Relaxed structures: Cu3Sn with Au on 15 of 30 Cu sites and In on 2 of 10 Sn sites

The cell and atoms relaxed within their starting symmetry. The learned potential PET-MAD chose the sites of any additives.

The crystal (Au15Cu15In2Sn8), relaxed in r2SCAN:
{"group": "Pm", "cell": {"a": 5.739, "b": 4.404, "c": 26.641, "beta": 95.43}, "sites": [["Au", "1a", 0.1442, 0, 0.8393], ["Au", "1a", 0.4337, 0, 0.2254], ["Au", "1a", 0.6068, 0, 0.6299], ["Au", "1a", 0.6824, 0, 0.3461], ["Au", "1a", 0.7622, 0, 0.0379], ["Au", "1a", 0.8595, 0, 0.745], ["Au", "1a", 0.9501, 0, 0.943], ["Au", "1a", 0.9526, 0, 0.4429], ["Au", "1b", 0.0446, 0.5, 0.5598], ["Au", "1b", 0.1389, 0.5, 0.2518], ["Au", "1b", 0.2557, 0.5, 0.9684], ["Au", "1b", 0.3184, 0.5, 0.6552], ["Au", "1b", 0.3885, 0.5, 0.372], ["Au", "1b", 0.5769, 0.5, 0.773], ["Au", "1b", 0.872, 0.5, 0.1549], ["Cu", "1a", 0.0784, 0, 0.6224], ["Cu", "1a", 0.2477, 0, 0.0304], ["Cu", "1a", 0.4266, 0, 0.432], ["Cu", "1a", 0.6063, 0, 0.1354], ["Cu", "1a", 0.6083, 0, 0.8315], ["Cu", "1a", 0.7807, 0, 0.541], ["Cu", "1a", 0.9047, 0, 0.2169], ["Cu", "1b", 0.0358, 0.5, 0.0541], ["Cu", "1b", 0.0996, 0.5, 0.7789], ["Cu", "1b", 0.2172, 0.5, 0.4614], ["Cu", "1b", 0.3977, 0.5, 0.8632], ["Cu", "1b", 0.4005, 0.5, 0.167], ["Cu", "1b", 0.5738, 0.5, 0.5702], ["Cu", "1b", 0.7371, 0.5, 0.9735], ["Cu", "1b", 0.9147, 0.5, 0.3811], ["In", "1a", 0.4658, 0, 0.9287], ["In", "1b", 0.8478, 0.5, 0.6746], ["Sn", "1a", 0.1265, 0, 0.1264], ["Sn", "1a", 0.1513, 0, 0.3246], ["Sn", "1a", 0.3015, 0, 0.5301], ["Sn", "1a", 0.3306, 0, 0.726], ["Sn", "1b", 0.5172, 0.5, 0.0688], ["Sn", "1b", 0.6704, 0.5, 0.2737], ["Sn", "1b", 0.6953, 0.5, 0.4725], ["Sn", "1b", 0.8778, 0.5, 0.8709]]}
